Rb2PdClF2Br (Amm2)

Rb2PdClF2Br was modelled from K2PdF3Br (Amm2; itself a constructed crystal) by replacing K by Rb, then replacing 33.3% of the F by Cl in an ordered pattern.

Method
The geometry is from HSE06 (our DFT code, 420 eV cutoff) under symmetry constraints. Single-point runs followed with G0W0@r2SCAN (VASP). Values from r2SCAN (our DFT code) follow a separate relaxation.

Computing times, on virtual CPUs of a shared AMD EPYC server
Method | k-points | One run
HSE06 (our DFT code) | 7×4×4 | 90 s on 2 CPUs
r2SCAN (our DFT code) | 7×4×4 | 52 s on 1 CPU
TPSS (Quantum ESPRESSO) | 7×4×4 | not given
TASK (VASP) | 7×4×4 | not given
DD-RSH-CAM (our DFT code) | 4×2×2 | 53 s on 1 CPU
G0W0@r2SCAN (VASP) | 4×2×2 | not given
evGW@r2SCAN (VASP) | 3×2×2 | not given
G0W0+BSE (VASP) | 7×4×4 | not given
One run is the wall time to compute the 7-atom cell from scratch, at fixed geometry with those k-points, plus any analysis of its bands, orbitals and charges, which differs between methods. One run of DD-RSH-CAM (our DFT code) leaves out the run for its permittivity. The time of a method with +BSE in its name includes its semilocal bands and screening, but not the run whose gap it borrows.

The G0W0@r2SCAN gap is rough, as its basis and k-mesh aren't fully converged. The formation energy's elemental references include the Br2 molecule.

Structure
The crystal is orthorhombic (Amm2). Its primitive cell in extended XYZ format, in Å:
7
Lattice="4.0762 0 0 0 5.4476 4.2124 0 -5.4476 4.2124" pbc="T T T"
Cl 2.038 0 0.04
F 2.038 1.973 2.346
F 2.038 -1.973 2.346
Rb 0 -2.815 4.368
Rb 0 2.815 4.368
Br 2.038 0 4.788
Pd 2.038 0 2.357

Stability
At 0 K, HSE06 finds no imaginary vibration at the zone centre. Its HSE06 energy of mixing from Rb2PdF3Br and Rb2PdCl3Br in the Amm2 structure is +11 meV/atom.

Properties
Method | Band gap (eV) | Formation energy (eV/atom) | Volume per atom (Å³)
HSE06 | 3.09 | −1.882 | 26.73
G0W0@r2SCAN | 4.48 | n/a | n/a
r2SCAN | 1.62 | −1.957 | 25.45

In HSE06 the gap is direct. evGW@r2SCAN tends to overestimate gaps. The self-consistent evGW@r2SCAN in the program VASP gives a band gap of 5.68 eV. Local-orbital LDA in the program SIESTA disagrees on the volume per atom, giving 22.51 Å³. The hybrid DD-RSH-CAM in our DFT code disagrees on the band gap, giving 5.79 eV. TASK in the program GPAW has no result, as it didn't converge within the allowed steps. PBEsol+DMFT in the program w2dynamics has no result, as its Monte Carlo chains stayed in different states. Excitons were added by the Bethe-Salpeter equation (G0W0+BSE, in VASP), on r2SCAN bands moved rigidly to the gap of G0W0@r2SCAN. In tests, such excitons' binding energies lay 10 to 90% above those of published calculations. The ions are held still. In a polar crystal their screening weakens the real binding, at times severalfold if it is well under 1 eV. In G0W0+BSE, the lowest direct exciton's binding energy is 3.38 eV. The binding energy counts from the smallest direct gap, and that exciton is dark or weak.